Relaxed structures: P21/c Bi2O3(010) on F-43m ZnS(110)

2 cells of Bi2O3(010) on 4 of ZnS(110), with [001] along [1-10]; the film is strained by +4.7% and −3.4% in the plane and +0.4% along its normal. The learned potential PET-MAD placed the film on the substrate, for up to three pairs of terminations. DFT then relaxed up to 6 Å on each side of the interface, with the rest of the substrate held and the rest of the film rigid, and the same atoms of each slab alone.

The interface (40 Bi, 60 O, 40 S and 40 Zn atoms), relaxed in r2SCAN+rVV10:
180
Lattice="-7.595 0 0 -3.7975 -10.7409 0 0 0 51.84" pbc="T T F"
S -7.597 -6.62 6.639
S -3.799 -6.62 6.639
S -7.597 -1.25 6.639
S -3.799 -1.25 6.639
Zn -9.497 -7.673 7.204
Zn -5.699 -7.673 7.204
Zn -5.699 -2.303 7.204
Zn -1.902 -2.303 7.204
Zn -7.593 -5.375 8.579
Zn -3.796 -5.375 8.579
Zn -7.593 -0.004 8.579
Zn -3.796 -0.004 8.579
S -9.493 -9.398 8.681
S -5.695 -9.398 8.681
S -5.695 -4.027 8.681
S -1.898 -4.027 8.681
S -7.594 -6.694 10.538
S -3.796 -6.694 10.538
S -7.594 -1.323 10.538
S -3.796 -1.323 10.538
Zn -9.493 -8.045 10.587
Zn -5.695 -8.045 10.587
Zn -5.695 -2.675 10.587
Zn -1.898 -2.675 10.587
S -9.494 -9.398 12.458
S -5.696 -9.398 12.458
Zn -7.595 -5.37 12.458
Zn -3.798 -5.37 12.458
S -5.696 -4.028 12.458
S -1.899 -4.028 12.458
Zn -3.798 0 12.458
Zn 0 0 12.458
Zn -9.494 -8.056 14.356
Zn -5.696 -8.056 14.356
S -7.595 -6.713 14.356
S -3.798 -6.713 14.356
Zn -5.696 -2.685 14.356
Zn -1.899 -2.685 14.356
S -7.595 -1.343 14.356
S -3.798 -1.343 14.356
S -9.494 -9.398 16.255
S -5.696 -9.398 16.255
Zn -7.595 -5.37 16.255
Zn -3.798 -5.37 16.255
S -5.696 -4.028 16.255
S -1.899 -4.028 16.255
Zn -3.798 0 16.255
Zn 0 0 16.255
Zn -9.494 -8.056 18.154
Zn -5.696 -8.056 18.154
S -7.595 -6.713 18.154
S -3.798 -6.713 18.154
Zn -5.696 -2.685 18.154
Zn -1.899 -2.685 18.154
S -7.595 -1.343 18.154
S -3.798 -1.343 18.154
S -9.472 -9.415 20.024
Zn -7.606 -5.335 20.003
S -1.927 -4.02 20.048
Zn -7.57 -0.013 20.029
S -5.671 -9.41 20.061
Zn -3.829 -5.37 20.072
S -5.707 -3.997 20.075
Zn -3.772 -0.026 20.092
Zn -9.568 -8.008 21.86
S -7.59 -6.766 21.859
S -7.562 -1.401 21.92
Zn -5.684 -8.083 21.992
S -3.834 -6.664 22.001
Zn -1.917 -2.696 21.972
Zn -5.587 -2.723 22.052
S -3.781 -1.293 22.065
Zn -4.021 -10.401 23.314
Zn -7.368 -5.045 23.288
S -9.744 -9.248 23.773
S -1.69 -4.027 23.828
Zn -7.858 -10.526 23.894
S -5.862 -9.315 23.951
Zn -3.591 -5.388 23.993
S -5.504 -4.037 23.968
O -4.412 -0.464 25.7
Bi -8.873 -7.305 25.846
O -3.061 -6.09 25.765
Bi -2.876 -2.027 25.955
O -4.229 -3.276 27.004
Bi -4.646 -9.767 27.102
O -9.904 -8.683 27.064
Bi -6.809 -4.357 27.059
O -7.086 -8.697 27.218
O -1.391 -3.293 27.297
O -8.138 -6.082 27.562
O -2.345 -0.707 27.624
Bi -8.575 -10.293 27.655
Bi -3.255 -4.994 27.751
O -5.385 -5.814 27.912
O -7.214 -0.562 27.95
Bi -6.663 -7.428 28.863
Bi -0.927 -2.033 28.947
O -4.864 -8.778 28.97
O -6.777 -3.433 28.981
O -8.652 -8.885 29.812
O -3.076 -3.595 29.794
Bi -2.741 -7.494 29.934
Bi -4.692 -2.113 29.919
O -9.082 -6.032 31.045
O -3.393 -0.659 31.027
Bi -4.873 -10.219 31.103
Bi -6.763 -4.856 31.097
O -4.325 -6.068 31.235
O -6.224 -0.698 31.235
O -3.334 -8.648 31.641
O -5.233 -3.278 31.641
Bi -8.455 -9.864 31.806
Bi -2.759 -4.493 31.806
O -6.165 -8.722 31.877
O -8.064 -3.352 31.877
Bi -4.862 -7.239 32.956
Bi -6.761 -1.868 32.956
O -6.585 -5.864 33.079
O -0.889 -0.493 33.079
O -2.783 -5.864 33.844
O -4.682 -0.493 33.844
Bi -8.654 -7.238 33.97
Bi -2.957 -1.868 33.97
Bi -4.655 -9.858 35.122
O -9.957 -8.718 35.056
Bi -6.553 -4.488 35.122
O -4.261 -3.348 35.056
O -7.13 -8.652 35.279
O -1.433 -3.282 35.279
O -8.12 -6.072 35.693
O -2.424 -0.701 35.693
Bi -8.688 -10.233 35.848
Bi -2.991 -4.863 35.848
O -5.298 -6.011 35.92
O -7.196 -0.641 35.92
Bi -6.599 -7.484 37.005
Bi -0.903 -2.113 37.005
O -4.882 -8.865 37.126
O -6.781 -3.494 37.126
O -8.677 -8.865 37.896
O -2.981 -3.494 37.896
Bi -2.801 -7.485 38.009
Bi -4.699 -2.114 38.009
O -9.094 -6.015 39.099
O -3.398 -0.644 39.099
Bi -4.895 -10.232 39.168
Bi -6.794 -4.861 39.168
O -4.325 -6.068 39.327
O -6.224 -0.698 39.327
O -3.334 -8.648 39.733
O -5.233 -3.278 39.733
Bi -8.455 -9.864 39.897
Bi -2.759 -4.493 39.897
O -6.165 -8.722 39.968
O -8.064 -3.352 39.968
Bi -4.885 -7.245 41.027
Bi -6.784 -1.874 41.027
O -6.584 -5.89 41.133
O -0.887 -0.519 41.133
Bi -8.573 -7.238 42.127
O -2.762 -5.837 42.063
Bi -2.877 -1.867 42.127
O -4.661 -0.467 42.063
O -9.88 -8.787 43.127
O -4.184 -3.417 43.127
Bi -4.591 -9.746 43.313
Bi -6.49 -4.376 43.313
O -7.138 -8.552 43.451
O -1.442 -3.182 43.451
O -8.101 -5.966 43.759
O -2.405 -0.596 43.759
Bi -8.598 -10.271 43.942
Bi -2.901 -4.901 43.942
O -5.245 -5.975 44.058
O -7.143 -0.605 44.058
Bi -6.417 -7.39 45.115
Bi -0.721 -2.02 45.115
O -4.911 -8.823 45.194
O -6.809 -3.453 45.194

The strained slab of P21/c Bi2O3(010) alone (40 Bi and 60 O atoms), relaxed in r2SCAN+rVV10:
100
Lattice="-7.595 0 0 -3.7975 -10.7409 0 0 0 33.6" pbc="T T F"
O -2.724 -5.892 7.104
O -4.624 -0.522 7.104
Bi -8.823 -7.337 7.182
Bi -3.127 -1.966 7.182
O -9.993 -8.744 8.251
O -4.296 -3.374 8.251
Bi -4.736 -9.832 8.353
Bi -6.634 -4.462 8.353
O -7.148 -8.752 8.532
O -1.451 -3.382 8.532
O -8.097 -6.172 8.845
O -2.4 -0.802 8.845
Bi -8.733 -10.342 8.985
Bi -3.036 -4.972 8.985
O -5.364 -5.951 9.158
O -7.263 -0.581 9.157
O -4.89 -8.888 10.217
Bi -6.66 -7.489 10.167
O -6.788 -3.517 10.217
Bi -0.963 -2.119 10.167
O -8.678 -8.842 11.156
Bi -2.764 -7.481 11.249
O -2.982 -3.471 11.156
Bi -4.663 -2.11 11.249
O -9.093 -6.019 12.322
O -3.397 -0.648 12.322
Bi -4.869 -10.235 12.415
Bi -6.767 -4.864 12.415
O -4.327 -6.069 12.55
O -6.226 -0.699 12.55
O -3.336 -8.649 12.956
O -5.235 -3.279 12.956
Bi -8.457 -9.865 13.12
Bi -2.761 -4.494 13.12
O -6.167 -8.723 13.192
O -8.066 -3.353 13.192
Bi -4.864 -7.24 14.271
Bi -6.763 -1.869 14.271
O -6.588 -5.865 14.394
O -0.891 -0.494 14.394
O -2.785 -5.865 15.159
O -4.684 -0.494 15.159
Bi -8.656 -7.239 15.285
Bi -2.959 -1.869 15.285
Bi -4.657 -9.86 16.437
O -9.959 -8.719 16.371
Bi -6.556 -4.489 16.437
O -4.263 -3.349 16.371
O -7.132 -8.653 16.594
O -1.435 -3.283 16.594
O -8.123 -6.073 17.008
O -2.426 -0.702 17.008
Bi -8.69 -10.234 17.163
O -5.3 -6.012 17.234
Bi -2.994 -4.864 17.163
O -7.199 -0.642 17.234
Bi -6.601 -7.485 18.319
Bi -0.905 -2.114 18.319
O -4.885 -8.866 18.441
O -6.783 -3.495 18.441
O -8.68 -8.866 19.211
O -2.983 -3.495 19.211
Bi -2.803 -7.486 19.324
Bi -4.702 -2.115 19.324
O -9.096 -6.016 20.414
O -3.4 -0.645 20.414
Bi -4.897 -10.233 20.483
Bi -6.796 -4.862 20.483
O -4.327 -6.069 20.642
O -6.226 -0.699 20.642
O -3.336 -8.649 21.047
O -5.235 -3.279 21.047
Bi -8.457 -9.865 21.212
Bi -2.761 -4.494 21.212
O -6.167 -8.723 21.283
O -8.066 -3.353 21.283
Bi -4.887 -7.246 22.342
Bi -6.786 -1.876 22.342
O -6.586 -5.891 22.448
O -0.889 -0.52 22.448
Bi -8.575 -7.239 23.442
O -2.765 -5.838 23.378
Bi -2.879 -1.869 23.442
O -4.663 -0.468 23.378
O -9.883 -8.789 24.442
O -4.186 -3.418 24.442
Bi -4.593 -9.748 24.628
Bi -6.492 -4.377 24.628
O -7.14 -8.553 24.766
O -1.444 -3.183 24.766
O -8.103 -5.967 25.074
O -2.407 -0.597 25.074
Bi -8.6 -10.272 25.257
Bi -2.904 -4.902 25.257
O -5.247 -5.976 25.373
O -7.145 -0.606 25.373
Bi -6.419 -7.391 26.43
Bi -0.723 -2.021 26.43
O -4.913 -8.825 26.509
O -6.811 -3.454 26.509
